Relaxed structures: P42/mnm RuO2(110) on I4/mmm WSi2(001)

1 cell of RuO2(110) on 2 of WSi2(001), with [001] along [100]; the film is strained by +3.0% and +1.4% in the plane and −1.0% along its normal. The learned potential PET-MAD placed the film on the substrate, for up to three pairs of terminations. DFT then relaxed up to 6 Å on each side of the interface, with the rest of the substrate held and the rest of the film rigid, and the same atoms of each slab alone.

The interface (16 O, 8 Ru, 12 Si and 6 W atoms), relaxed in r2SCAN+rVV10:
42
Lattice="3.2036 0 0 0 6.4072 0 0 0 35.84" pbc="T T F"
Si 1.607 1.6 6.53
Si 1.607 4.804 6.53
W 0.003 3.203 7.807
W 0.003 6.407 7.807
Si 1.605 1.6 9.057
Si 1.605 4.804 9.057
Si 0.001 3.203 10.362
Si 0.001 6.406 10.362
W 1.602 1.602 11.652
W 1.602 4.805 11.652
Si 0.001 3.211 12.964
Si 0.002 6.398 12.971
Si 1.606 1.571 14.257
Si 1.587 4.814 14.326
W 3.196 0.011 15.546
W 0.003 3.187 15.544
Si 1.534 1.682 16.816
Si 1.79 4.485 17.049
O 2.645 5.887 17.674
O 1.197 1.565 18.506
Ru 2.832 2.865 18.64
O 1.201 4.12 18.677
Ru 1.059 6.07 19.032
O 2.683 6.115 20.128
O 2.746 2.815 20.69
Ru 1.13 2.842 21.91
O 1.118 0.89 21.999
O 1.117 4.802 21.965
Ru 2.714 6.055 22.018
O 2.732 2.841 23.171
O 2.731 6.043 23.895
O 1.132 1.614 25.097
Ru 2.733 2.844 25.109
O 1.131 4.071 25.096
Ru 1.13 6.046 25.088
O 2.73 6.044 26.276
O 2.732 2.841 27.038
Ru 2.731 6.048 28.14
O 1.13 0.845 28.28
Ru 1.126 2.843 28.31
O 1.128 4.844 28.283
O 2.726 2.845 29.36

The strained slab of P42/mnm RuO2(110) alone (16 O and 8 Ru atoms), relaxed in r2SCAN+rVV10:
24
Lattice="3.2036 0 0 0 6.4072 0 0 0 25.6" pbc="T T F"
O 2.744 6.044 6.987
Ru 1.142 6.044 8.026
O 1.142 1.63 8.086
O 1.142 4.051 8.087
Ru 2.744 2.84 8.217
O 2.744 6.043 9.319
O 2.744 2.841 10.068
O 1.141 0.868 11.233
Ru 1.142 2.838 11.25
O 1.141 4.808 11.232
Ru 2.743 6.042 11.225
O 2.744 2.841 12.438
O 2.743 6.043 13.162
O 1.144 1.614 14.364
Ru 2.745 2.843 14.376
O 1.143 4.07 14.363
Ru 1.142 6.045 14.355
O 2.742 6.044 15.544
O 2.744 2.84 16.305
Ru 2.744 6.047 17.407
O 1.142 0.845 17.548
Ru 1.138 2.842 17.577
O 1.14 4.843 17.55
O 2.738 2.845 18.628
